Relaxed surfaces of LiInZrHfS6 (C2)

Miller indices refer to the conventional cell with roughly a = 6.4 Å, b = 11.0 Å, c = 6.4 Å, beta = 109.3°. A slab's termination, or an adsorbate's site, needn't be the most stable one. Unless it was free, the lattice is the bulk crystal's, which may come from another functional.

A (001) slab (6 Hf, 6 In, 6 Li, 36 S and 6 Zr atoms), relaxed in r2SCAN+rVV10 with the first 34 atoms held:
60
Lattice="6.3636 0 0 -0.1622 11.1142 0 0 0 33.3193" pbc="T T F"
S 3.71 0.876 12.008
S 0.53 2.78 12.008
S 3.581 4.711 12.035
S 0.447 6.433 12.008
S 3.631 8.337 12.008
S 0.318 10.268 12.035
Li 5.808 0.958 13.606
Li 2.545 6.516 13.606
S 1.564 1.019 15.205
S 4.737 2.743 15.178
S 1.45 4.724 15.205
S 4.665 6.576 15.205
S 1.474 8.3 15.178
S 4.551 10.281 15.205
Hf 3.67 0.988 16.66
Zr 0.453 2.836 16.66
In 3.612 4.69 16.66
Hf 0.407 6.545 16.66
Zr 3.554 8.393 16.66
In 0.349 10.247 16.66
S 5.722 1.064 18.141
S 2.588 2.786 18.115
S 5.772 4.691 18.115
S 2.459 6.621 18.141
S 5.689 8.343 18.115
S 2.509 10.248 18.115
Li 4.686 2.869 19.713
Li 1.423 8.426 19.713
S 3.591 1.077 21.311
S 0.442 2.93 21.311
S 3.615 4.653 21.285
S 0.329 6.634 21.311
S 3.543 8.487 21.311
S 0.352 10.21 21.285
Li 0.421 10.157 7.94
S 5.849 0.831 9.07
S 2.567 2.799 9.101
S 5.8 4.675 9.087
S 2.595 6.412 9.073
S 5.662 8.374 9.084
S 2.525 10.222 9.097
In 4.724 2.815 10.54
Hf 1.528 4.644 10.502
Zr 4.673 6.437 10.538
Zr 1.586 0.968 10.573
In 1.488 8.292 10.555
Hf 4.635 10.178 10.603
Zr 2.431 10.315 22.701
In 5.737 1.093 22.773
Hf 2.543 2.938 22.775
Zr 5.692 4.739 22.834
In 2.497 6.561 22.769
Hf 5.646 8.419 22.755
S 1.564 1.037 24.235
S 4.597 2.952 24.247
S 1.455 4.686 24.232
S 4.648 6.62 24.218
S 1.349 8.535 24.249
S 4.563 10.258 24.221
Li 0.3 10.351 25.377

A (10-1) slab (4 Hf, 4 In, 4 Li, 24 S and 4 Zr atoms), relaxed in r2SCAN+rVV10 with the first 20 atoms held:
40
Lattice="7.4276 0 0 0 10.9752 0 0 0 23.1373" pbc="T T F"
S 7.426 1.845 10.149
Zr 1.834 3.661 10.244
S 3.606 5.502 10.201
Hf 1.834 7.311 10.244
S 0.016 9.111 10.174
In 1.834 10.974 10.244
Li 5.548 10.969 10.244
S 3.67 1.845 10.339
S 0.062 5.502 10.287
S 3.653 9.111 10.315
S 5.441 0.014 12.85
S 1.85 3.623 12.823
S 1.833 7.333 12.798
S 1.897 0.014 12.936
Hf 3.669 1.823 12.893
In 3.669 5.486 12.893
Li 7.383 5.481 12.893
Zr 3.669 9.148 12.893
S 5.487 3.623 12.964
S 5.504 7.333 12.988
S 5.89 3.628 7.014
S 5.795 7.332 7.062
S 1.681 10.97 7.433
S 5.672 0.031 7.586
Li 4.048 5.38 7.613
Hf 7.375 1.788 7.734
S 1.868 3.584 7.708
In 7.409 5.497 7.664
S 1.844 7.341 7.71
Zr 7.305 9.161 7.727
S 3.66 1.853 15.428
Zr 5.626 3.673 15.411
Hf 5.556 7.276 15.404
S 3.635 9.071 15.429
In 5.522 0.01 15.473
Li 1.455 10.868 15.525
S 7.259 5.519 15.551
S 3.822 5.482 15.705
S 7.136 1.844 16.076
S 7.041 9.116 16.124

A (001) slab (3 Hf, 3 In, 3 Li, 18 S and 3 Zr atoms), relaxed in r2SCAN+rVV10 with the first 14 atoms held:
30
Lattice="6.3636 0 0 -3.1007 5.5571 0 0 0 31.7475" pbc="T T F"
Li 2.697 4.605 12.035
S 4.712 0.869 13.633
S 1.661 2.8 13.606
S -1.569 4.522 13.633
In 0.508 0.869 15.088
Hf 3.713 2.723 15.088
Zr 0.566 4.571 15.088
S 2.67 0.902 16.543
S -0.545 2.755 16.543
S 2.646 4.478 16.569
Li 1.575 2.694 18.141
S 0.539 0.889 19.713
S 3.673 2.611 19.739
S 0.489 4.516 19.739
S 2.67 0.861 7.596
S -0.539 2.794 7.595
S 2.788 4.695 7.576
Zr 4.8 0.935 8.995
In 1.648 2.797 8.995
Hf -1.515 4.641 9.032
S 0.51 0.838 10.536
S 3.801 2.808 10.515
S 0.587 4.67 10.515
Zr -0.56 2.67 21.147
Hf 2.596 0.816 21.165
In 2.658 4.53 21.152
S 4.69 0.854 22.667
S 1.534 2.585 22.681
S -1.541 4.546 22.668
Li 0.44 0.781 23.738

A (131) slab (4 Hf, 4 In, 4 Li, 24 S and 4 Zr atoms), relaxed in r2SCAN+rVV10 with the first 20 atoms held:
40
Lattice="8.2714 0 0 3.4544 10.0174 0 0 0 22.9404" pbc="T T F"
S 2.052 2.02 10.106
S 8.69 5.488 10.108
S 7.05 0.359 10.228
In 7.88 2.92 10.157
S 5.444 3.844 10.184
Hf 6.278 6.258 10.154
S 3.876 7.145 10.159
Li 9.611 7.928 10.154
S 7.082 8.682 10.155
Zr 4.666 9.599 10.16
S 6.291 6.196 12.712
S 4.657 9.664 12.714
Hf 7.062 0.417 12.76
S 4.661 1.303 12.765
Li 2.123 2.087 12.76
S 7.866 2.841 12.761
Zr 5.451 3.758 12.766
S 3.017 4.536 12.834
In 3.847 7.096 12.763
S 9.683 8.021 12.79
S 4.24 1.502 6.927
S 2.664 4.511 7.199
S 9.311 7.843 7.213
S 7.881 2.957 7.51
Li 5.169 3.77 7.636
S 4.784 9.722 7.573
Hf 2.017 2.19 7.688
Zr 8.703 5.493 7.674
S 6.251 6.087 7.671
In 7.31 9.185 7.657
Hf 3.036 4.553 15.238
Zr 9.683 7.829 15.236
S 6.949 0.327 15.326
In 4.43 0.86 15.273
S 5.465 3.95 15.262
Li 6.553 6.252 15.27
S 3.857 7.034 15.413
S 2.448 2.218 15.736
S 9.074 5.476 15.721
S 7.457 8.531 15.999

A (111) slab (6 Hf, 6 In, 6 Li, 36 S and 6 Zr atoms), relaxed in r2SCAN+rVV10 with the first 28 atoms held:
60
Lattice="10.5963 0 0 5.2666 11.5865 0 0 0 25.5548" pbc="T T F"
S 2.692 5.239 10.944
S 5.325 11.032 10.944
Li 5.298 5.192 11.018
In 10.596 5.197 11.019
Li 7.931 10.986 11.018
In 13.23 10.99 11.019
S 7.905 5.184 11.105
S 10.538 10.978 11.105
S 10.541 2.849 12.145
S 13.175 8.642 12.145
S 5.385 2.825 12.217
Zr 7.963 2.873 12.193
S 8.018 8.618 12.217
Zr 10.596 8.666 12.193
Hf 5.33 0.537 13.363
S 2.776 0.551 13.389
S 7.883 0.564 13.351
S 5.409 6.344 13.389
Hf 7.963 6.33 13.363
S 10.517 6.357 13.351
In 5.33 4.006 14.537
S 8.021 4.049 14.461
Li 10.628 4.002 14.536
In 7.963 9.8 14.537
S 10.655 9.842 14.461
Li 13.261 9.795 14.536
S 2.638 3.994 14.623
S 5.271 9.787 14.623
S 3.384 2.7 6.776
S 10.496 0.538 7.59
S 13.242 6.269 7.6
Li 8.12 0.469 7.815
In 2.495 0.715 7.787
S 7.836 9.951 8.363
S 10.527 3.976 8.631
Zr 2.382 4.107 8.592
S 13.371 9.804 8.635
Zr 5.393 9.78 8.889
S 5.208 7.537 9.742
Hf 13.272 7.458 9.741
Hf 10.583 1.761 9.841
S 7.993 1.745 9.865
S 10.696 7.523 9.906
S 2.451 1.881 10.066
S 13.467 7.312 15.484
S 5.253 1.68 15.629
Zr 5.35 7.438 15.708
S 7.964 7.45 15.668
S 10.696 1.636 15.853
Zr 2.64 1.749 15.853
Hf 5.232 10.979 16.679
Hf 2.958 5.111 16.922
S 5.379 5.218 16.949
S 7.811 10.96 16.948
S 13.397 10.844 17.196
Li 7.826 8.697 17.741
In 13.441 8.494 17.773
S 2.692 2.991 17.972
S 5.442 8.691 17.982
S 12.548 6.486 18.734
